Relaxed structures: amorphous Hf72Ba28 oxide

A learned potential made each cell by melting and quenching, and DFT then relaxed it at 0 K.

A cell of the glass, with its volume free (Ba10Hf26O62), relaxed in r2SCAN+rVV10:
98
Lattice="11.2316 0 0 0 11.2316 0 0 0 11.2316" pbc="T T T"
Ba 3.935 2.223 0.175
Hf 4.305 5.881 0.224
O 9.832 10.036 0.435
Hf 0.317 11.148 0.596
O 2.569 6.724 0.686
O 8.461 6.273 0.832
O 5.88 11.083 0.764
Hf 10.838 3.027 0.855
Hf 7.95 10.615 1.014
Hf 7.68 4.293 1.249
O 0.905 9.074 1.218
Ba 3.803 9.44 1.187
O 5.401 7.278 1.277
Hf 9.815 7.815 1.501
O 4.045 4.521 1.669
O 7.875 8.635 1.654
O 10.577 1.248 1.843
O 6.392 2.857 1.775
O 1.277 3.055 2.081
O 1.623 0.145 2.2
O 9.409 3.669 2.379
O 8.221 0.468 2.635
O 10.577 6.33 2.611
O 3.975 1.975 2.871
O 6.889 5.094 2.934
Ba 1.988 5.703 2.978
O 10.227 9.209 3.033
Hf 5.272 3.85 3.154
Hf 0.938 9.8 3.258
Hf 2.143 1.804 3.401
O 2.547 8.602 3.433
Hf 9.602 1.663 3.631
Ba 6.015 0.507 3.787
Ba 6.505 7.398 3.934
Hf 9.781 5.225 4.178
O 4.477 5.441 4.344
O 10.781 0.214 4.433
O 10.628 3.235 4.578
O 2.207 11.145 4.67
O 2.373 3.199 4.842
O 5.729 2.887 4.903
O 9.131 7.296 4.852
Hf 9.59 9.197 4.929
O 5.015 9.577 4.941
O 8.261 1.754 5.221
O 0.239 5.538 5.224
O 0.545 9.113 5.232
Hf 3.182 9.233 5.238
O 7.877 10.163 5.223
O 8.333 4.703 5.442
Hf 0.819 3.72 5.984
O 3.296 7.422 6.165
Hf 7.132 3.375 6.256
Hf 4.178 5.546 6.261
Hf 0.688 11.007 6.285
O 0.745 1.755 6.548
Hf 8.255 0.298 6.745
O 9.988 10.252 6.745
Ba 0.881 7.252 7.04
O 2.526 10.087 7.02
O 2.454 4.791 7.105
O 5.754 6.485 7.072
Ba 4.094 1.832 7.267
O 5.328 4.092 7.269
O 6.926 1.724 7.413
O 0.131 3.902 7.952
Ba 5.312 8.692 7.963
O 7.187 10.52 8.126
O 9.412 1.493 8.175
O 0.65 0.032 8.346
O 7.737 4.087 8.354
Hf 0.204 1.926 8.674
Hf 6.204 5.415 8.829
O 2.2 2.39 8.986
O 0.743 8.947 9.146
Hf 2.343 10.3 9.139
O 4.328 11.028 9.082
Hf 1.976 4.426 9.169
O 7.664 6.819 9.24
Ba 9.406 9.411 9.212
O 1.251 6.286 9.31
Hf 7.956 2.308 9.416
Ba 9.789 5.446 9.515
O 6.023 1.955 9.831
O 3.838 4.621 9.87
O 5.222 6.944 9.888
Hf 6.165 11.153 9.92
O 3.076 8.711 10.088
O 8.106 0.527 10.506
O 6.969 9.281 10.5
O 11.039 1.517 10.634
O 0.636 4.062 10.712
Hf 1.299 7.75 10.678
O 2.083 0.013 10.863
O 8.92 3.368 10.943
O 10.524 7.47 10.918
O 6.4 5.013 10.981
Hf 6.942 7.376 11.176

A cell of the glass, with its volume free (Ba10Hf26O62), relaxed in r2SCAN+rVV10:
98
Lattice="11.4301 0 0 0 11.4301 0 0 0 11.4301" pbc="T T T"
O 7.325 1.493 0.163
O 2.257 8.897 0.348
Ba 3.814 5.491 0.394
O 10.624 8.174 0.443
O 4.611 2.839 0.497
Hf 6.469 3.327 0.689
O 7.642 8.989 0.817
O 9.472 11.065 0.847
Hf 7.031 7.08 0.982
Hf 9.057 1.555 1.122
O 8.619 3.684 1.178
Hf 0.992 7.564 1.213
O 6.266 5.187 1.411
O 1.056 1.718 1.57
Hf 3.119 1.971 1.569
O 3.074 11.207 1.626
O 5.135 7.655 1.697
Hf 3.843 9.106 1.749
Ba 6.565 11.1 1.925
Ba 11.205 4.014 2.3
Ba 0.229 10.778 2.352
O 3.034 3.781 2.498
O 1.315 6.084 2.554
O 6.525 2.913 2.738
O 7.815 6.768 2.814
O 2.19 8.578 2.811
O 8.973 1.428 3.082
Hf 7.674 4.791 3.101
O 4.738 9.966 3.29
O 4.18 1.474 3.447
Hf 2.548 4.927 3.999
O 9.32 4.687 4.112
O 3.587 6.65 4.323
O 7.243 10.722 4.275
Hf 5.449 2.912 4.443
Hf 3.621 11.213 4.423
Ba 6.509 8.282 4.511
O 1.664 11.001 4.613
O 6.407 4.73 4.666
O 0.34 8.481 4.716
O 10.136 10.942 4.666
O 0.921 4.239 4.792
Hf 8.461 0.66 4.912
Hf 2.354 8.117 4.858
O 3.774 3.804 5.283
O 6.789 1.981 5.53
O 3.839 9.302 5.575
Ba 10.601 6.5 5.747
Hf 0.069 10.162 5.78
O 9.7 1.901 6.178
O 8.438 8.024 6.184
O 3.735 0.475 6.289
Ba 1.58 2.366 6.423
O 1.928 6.781 6.366
Ba 8.309 4.011 6.536
Ba 4.586 5.886 6.777
O 1.64 9.289 7.138
O 8.281 11.226 7.134
O 0.201 0.272 7.35
O 10.498 9.324 7.325
Hf 3.556 10.191 7.426
Hf 8.487 9.182 7.726
Hf 9.739 0.956 7.899
O 6.444 4.993 7.955
O 6.751 7.898 8.228
Hf 1.9 7.348 8.293
O 5.243 10.52 8.375
O 0.227 6.072 8.538
O 3.788 8.308 8.558
O 8.854 2.431 8.913
O 9.126 5.356 8.859
O 2.81 5.571 8.942
Hf 0.41 10.236 8.858
Ba 6.402 1.215 8.964
O 0.749 2.807 9.038
O 2.443 10.875 8.967
Hf 7.271 6.148 9.27
O 9.188 8.158 9.393
O 9.941 10.871 9.394
O 0.57 8.377 9.481
Hf 5.613 8.93 9.601
Hf 1.198 4.662 9.77
O 7.39 10.035 9.771
Hf 10.497 6.818 10.141
Hf 9.094 3.902 10.378
O 7.055 4.141 10.351
O 5.894 7.065 10.565
O 10.793 4.885 10.83
O 0.742 11.167 10.802
Hf 0.895 1.841 10.879
O 2.896 1.294 10.971
Hf 9.016 9.621 10.955
Hf 2.799 10.756 10.96
O 8.491 6.298 11.137
O 1.271 6.416 11.1
O 10.355 2.298 11.228
O 4.671 9.858 11.262
O 1.839 3.628 11.361

A cell of the glass, with its volume free (Ba10Hf26O62), relaxed in r2SCAN+rVV10:
98
Lattice="11.2465 0 0 0 11.2465 0 0 0 11.2465" pbc="T T T"
O 6.612 2.832 0.028
Hf 2.199 10.129 0.427
O 9.473 9.558 0.484
Ba 2.096 4.864 0.6
O 2.026 2.321 0.72
O 10.676 3.317 0.775
Hf 8.494 2.277 0.887
O 8.446 4.485 1.036
O 10.187 0.744 1.061
Hf 6.426 4.795 1.094
O 0.579 9.021 1.128
O 3.359 8.703 1.201
O 10.733 6.415 1.527
O 7.366 0.834 1.613
O 4.41 4.464 1.591
O 7.185 9.035 1.643
Ba 4.554 1.519 1.837
Hf 0.442 1.944 1.927
Hf 5.262 8.351 1.85
O 1.624 0 2.103
O 6.225 6.469 2.135
Hf 10.103 4.662 2.269
Hf 10.594 10.328 2.281
O 6.455 3.503 2.746
O 5.281 10.286 2.66
O 9.237 2.719 2.868
O 0.68 3.754 3.005
Ba 1.761 7.506 3.007
Hf 7.273 10.784 3.118
O 9.025 9.902 3.352
O 11.08 0.729 3.55
Hf 4.698 4.585 3.562
O 4.714 7.892 3.76
O 3.755 2.965 3.933
O 0.322 9.42 3.875
O 9.081 5.092 3.971
Ba 7.936 7.5 4.031
O 2.926 5.434 4.077
O 3.638 0.253 4.21
Hf 7.798 3.157 4.185
Hf 1.667 11.086 4.355
O 7.424 1.201 4.521
O 6.713 9.651 4.743
Hf 4.593 9.82 4.663
Hf 1.916 3.706 4.815
O 2.614 9.186 4.945
O 11.041 6.896 5.005
O 1.656 1.755 5.111
O 6.142 4.511 5.082
Hf 0.074 8.74 5.806
O 0.203 4.046 5.871
Hf 10.037 5.406 5.901
Ba 10.49 1.636 6.018
O 8.652 3.63 6.065
Ba 3.874 6.886 6.053
O 0.635 10.708 6.211
Ba 4.278 1.674 6.309
O 3.065 3.876 6.487
O 8.104 6.318 6.528
O 9.487 8.83 6.631
O 4.989 10.404 6.559
Ba 7.589 10.813 6.833
Hf 7.054 4.581 6.959
O 1.185 8.538 7.467
O 6.388 2.627 7.629
O 2.026 6.001 7.576
O 10.278 6.107 7.817
O 5.206 5.205 7.936
Hf 9.046 7.594 8.199
O 10.345 0.224 8.319
O 2.4 0.536 8.298
Hf 3.007 4.45 8.38
O 4.051 7.942 8.393
Hf 0.87 10.434 8.362
O 7.051 7.87 8.71
O 7.722 4.536 8.846
Hf 2.087 7.397 8.981
Ba 4.706 10.274 9.058
O 1.521 3.456 9.331
O 10.473 8.955 9.334
O 4.07 2.825 9.407
Hf 5.38 6.808 9.361
Hf 6.078 3.434 9.462
Ba 10.158 4.226 9.625
O 3.379 5.941 9.84
O 2.11 9.315 9.79
O 7.833 10.395 9.773
Hf 2.314 1.67 10.007
O 8.987 1.79 10.249
Hf 9.746 11.197 10.239
O 0.764 6.649 10.312
O 0.746 0.182 10.375
O 8.868 7.2 10.436
O 5.83 5.225 10.518
Hf 7.654 8.787 10.913
O 3.518 0.271 10.986
O 5.659 8.135 10.956
Hf 10.673 7.816 11.181

A cell of the glass, with its volume free (Ba10Hf26O62), relaxed in r2SCAN+rVV10:
98
Lattice="11.3408 0 0 0 11.3408 0 0 0 11.3408" pbc="T T T"
O 0.805 9.717 0.2
Ba 5.385 10.366 0.302
O 10.224 0.616 0.448
Hf 11.298 4.561 0.487
O 1.327 6.061 0.461
Ba 1.547 1.216 0.837
Ba 4.242 6.781 0.832
O 6.423 8.03 1.081
Hf 10.131 10.251 1.2
Hf 5.463 2.4 1.305
O 4.997 4.264 1.417
O 4.046 1.193 1.778
O 8.485 7.216 1.941
O 8.244 10.254 1.91
O 0.718 3.414 1.965
O 11.314 7.922 2.031
O 10.106 4.87 2.384
O 6.858 1.988 2.764
O 11.198 10.225 2.933
Hf 7.37 8.815 3.021
Ba 7.092 4.919 3.118
O 5.365 9.235 3.12
O 10.046 1.319 3.194
Hf 9.981 6.836 3.242
Ba 2.346 5.178 3.282
O 2.872 7.841 3.292
Hf 10.766 3.251 3.567
Hf 1.13 8.683 3.67
O 4.742 5.832 3.941
Ba 4.75 0.273 4.03
Hf 8.22 1.196 4.089
O 1.006 1.914 4.113
O 2.044 10.662 4.092
O 9.011 8.328 4.245
Hf 0.016 0.182 4.429
O 0.386 6.873 4.375
Hf 4.592 7.859 4.482
O 7.237 10.754 4.511
O 8.964 3.104 4.633
O 6.666 7.514 4.686
O 9.255 5.817 4.82
O 0.383 4.097 5.182
O 3.331 3.794 5.262
O 9.633 0.182 5.579
O 6.659 4.348 5.614
O 0.764 9.345 5.648
O 4.083 9.477 5.643
Hf 1.93 2.536 5.875
Hf 4.795 5.026 5.903
O 7.34 1.609 5.999
O 3.32 1.071 6.132
Hf 8.172 7.142 6.082
Hf 2.502 10.558 6.104
Hf 10.958 5.706 6.266
O 4.142 6.854 6.271
O 0.797 0.621 6.374
Hf 8.181 3.42 6.568
Hf 7.322 10.96 6.593
O 10.153 7.572 6.73
O 1.286 6.614 6.925
O 9.013 5.28 7.095
O 7.793 8.984 7.065
O 6.634 6.471 7.439
O 9.885 2.46 7.536
Hf 0.534 8.366 7.455
O 5.664 11.043 7.513
Hf 10.446 0.444 7.559
O 1.779 3.084 7.764
O 4.715 4.247 7.843
O 2.238 9.649 7.908
Ba 5.016 8.545 8.133
O 11.09 4.976 8.329
O 10.681 9.85 8.285
O 8.525 11.278 8.257
Ba 4.378 1.671 8.608
O 7.634 3.795 8.6
Hf 6.102 5.281 8.888
Ba 2.434 5.547 8.949
Hf 8.802 9.182 8.852
Hf 0.17 3.011 8.973
O 8.941 7.245 9.084
O 0.053 1.05 9.201
Hf 9.199 5.244 9.232
O 0.973 7.909 9.477
O 4.728 6.326 9.759
Hf 2.114 9.847 9.977
O 7.224 9.103 10.077
O 2.999 0.213 10.235
Ba 8.438 1.628 10.305
O 9.991 3.681 10.401
O 7.448 5.681 10.492
O 1.248 3.536 10.585
O 3.621 8.833 10.579
O 5.972 1.714 10.892
O 10.098 6.185 11.088
O 9.667 8.843 11.058
Hf 7.989 7.493 11.272
Hf 0.151 7.683 11.306

A cell of the glass, with its volume free (Ba10Hf26O62), relaxed in r2SCAN+rVV10:
98
Lattice="11.3668 0 0 0 11.3668 0 0 0 11.3668" pbc="T T T"
O 10.195 3.174 0.037
O 5.389 5.857 0.027
O 2.018 5.398 0.323
Ba 9.72 0.753 0.635
Hf 3.152 1.592 0.623
Hf 0.222 4.428 0.719
O 10.561 6.21 0.706
O 11.239 9.641 0.965
O 1.632 2.859 1.131
Ba 6.095 11.123 1.073
Hf 6.43 7.22 1.309
O 7.492 2.148 1.621
O 2.772 9.272 2.095
O 4.709 1.789 2.157
O 7.001 9.017 2.197
Hf 1.045 10.39 2.278
O 2.372 0.667 2.412
Ba 9.702 8.002 2.383
Ba 3.342 4.802 2.649
O 11.165 0.593 2.728
O 0.042 4.127 2.702
O 7.549 6.394 2.757
O 4.958 7.066 2.812
Hf 0.881 2.285 3.122
Hf 6.465 2.533 3.262
O 5.87 4.416 3.256
Hf 3.747 8.522 3.643
O 4.772 10.389 3.565
O 2.32 6.993 3.653
O 0.405 9.271 3.796
O 7.323 0.415 3.881
Hf 3.727 0.878 3.949
O 2.599 2.678 4.082
Hf 6.797 9.85 4.093
Hf 6.222 6.17 4.296
Ba 9.795 4.317 4.723
O 8.566 9.069 4.669
O 5.223 1.82 4.833
O 11.271 2.317 4.838
O 10.507 6.956 4.897
O 7.575 2.919 5.022
Hf 1.05 7.726 5.005
O 5.729 8.2 5.067
Ba 10.334 11.239 5.223
O 2.814 8.839 5.431
O 2.697 0.176 5.463
O 4.808 5.383 5.678
O 7.74 6.299 5.702
Hf 6.856 1.189 5.928
O 6.357 10.573 5.987
Hf 9.111 7.735 6.108
O 1.687 6.25 6.471
O 0.463 8.887 6.62
Ba 1.668 2.483 6.655
O 8.596 0.913 6.87
Hf 2.209 10.217 6.908
Hf 5.754 9.005 7.115
O 0.665 0.135 7.193
Hf 3.617 5.844 7.153
O 10.611 4.145 7.44
Ba 7.127 4.398 7.412
O 9.14 9.479 7.428
O 4.46 7.512 7.624
O 5.885 1.708 7.685
O 10.005 6.848 7.695
O 4.18 10.07 7.699
Hf 0.37 5.707 8.015
O 2.886 0.796 8.394
O 2.279 4.644 8.374
O 6.822 7.746 8.466
Hf 10.926 9 8.486
Hf 8.591 0.031 8.647
O 6.626 10.364 8.614
Hf 4.803 0.383 8.713
O 4.931 5.066 8.726
O 1.495 9.701 8.923
O 0.367 2.197 9.192
Hf 1.062 0.357 9.318
Hf 10.091 3.288 9.345
O 10.46 10.931 9.335
O 8.591 1.889 9.435
O 0.322 7.282 9.373
O 8.598 4.877 9.587
Hf 5.245 6.938 9.65
O 3.317 6.832 9.776
O 11.28 4.923 9.886
O 9.511 8.428 9.892
Hf 7.575 8.884 10.049
Hf 3.168 4.826 10.191
Hf 9.742 6.445 10.278
O 4.638 0.684 10.651
O 8.014 10.701 10.668
Ba 6.706 3.467 11.036
O 5.752 8.505 10.976
O 3.937 3.242 11.052
O 1.812 0.313 11.188
Ba 1.831 8.169 11.244
O 7.977 7.168 11.316

A cell of the glass, with its volume free (Ba11Hf26O63), relaxed in r2SCAN+rVV10:
100
Lattice="11.4988 0 0 0 11.4988 0 0 0 11.4988" pbc="T T T"
O 11.129 5.253 0.142
O 4.861 9.238 0.097
O 8.096 4.807 0.206
Hf 6.033 5.054 0.155
O 1.449 2.226 0.349
O 10.187 2.785 0.402
O 7.307 10.777 0.546
Hf 1.292 6.368 0.643
O 4.5 3.741 0.683
Hf 6.684 8.81 0.714
O 2.804 7.739 1.016
O 7.393 2.09 1.409
Hf 2.68 3.45 1.422
O 8.619 8.277 1.549
O 0.584 10.511 1.531
Hf 10.482 9.4 1.72
O 0.057 7.585 1.862
O 6.288 5.195 2.1
O 2.102 5.296 2.2
O 3.49 1.648 2.303
Hf 7.56 0.345 2.356
Ba 11.311 1.285 2.432
Ba 9.515 4.836 2.375
Ba 3.001 10.227 2.407
O 9.347 10.994 2.394
O 6.248 8.322 2.569
O 5.742 11.144 2.769
Ba 4.392 6.613 2.934
O 1.432 3.039 3.25
Hf 8.005 8.272 3.561
O 10.036 8.679 3.78
Ba 6.275 3.355 3.905
O 11.313 5.619 4.002
O 9.442 2.784 4.081
Hf 2.987 1.962 4.235
O 3.637 3.977 4.221
Hf 0.226 7.606 4.199
Hf 1.676 4.783 4.295
O 7.492 0.79 4.394
O 2.227 6.782 4.468
O 1.728 0.433 4.552
O 4.332 9.393 4.587
O 7.897 6.671 4.706
O 1.45 9.173 4.739
Hf 5.754 10.788 4.805
O 7.385 9.607 4.865
O 4.794 1.236 4.969
Hf 9.14 1.452 5.433
O 10.467 11.42 5.53
O 4.817 6.848 5.735
Hf 3.126 8.142 5.723
O 1.026 4.073 6.032
O 11.273 7.414 6.105
Hf 0.902 10.795 6.055
O 7.393 4.534 6.314
Hf 6.639 6.413 6.3
Ba 10.109 5.092 6.382
O 2.828 2.239 6.481
Ba 9.268 9.236 6.771
O 2.775 9.904 6.824
O 10.465 2.366 6.853
O 5.369 11.02 6.873
Hf 4.543 1.477 7.043
O 7.921 1.921 7.132
O 2.404 7.116 7.328
Hf 0.942 2.545 7.404
O 1.169 0.554 7.548
O 7.285 7.8 7.524
O 5.247 3.156 7.644
O 0.23 9.509 7.733
Hf 0.626 7.635 8.097
Hf 7.053 3.715 8.175
Hf 3.956 10.291 8.308
O 6.31 5.639 8.374
Hf 9.464 1.62 8.537
Ba 3.435 5.018 8.543
O 10.473 6.684 8.493
O 9.496 11.093 8.642
O 4.662 8.472 8.755
O 4.111 0.728 8.875
O 1.206 3.865 8.856
O 8.865 3.513 9.187
Hf 6.258 7.477 9.284
O 11.218 1.947 9.425
O 7.426 9.083 9.939
O 2.8 9.916 9.906
Ba 0.626 11.094 10.074
O 8.135 1.135 10.172
O 1.485 7.341 10.16
O 6.404 3.464 10.256
O 4.612 6.42 10.443
Hf 8.539 10.631 10.358
Hf 0.374 3.511 10.732
Ba 9.466 6.879 10.717
Hf 3.418 8.135 10.664
Hf 8.337 2.912 11.219
O 6.844 7.013 11.218
O 10.071 9.729 11.203
O 2.079 4.643 11.254
Ba 5.075 1.289 11.363
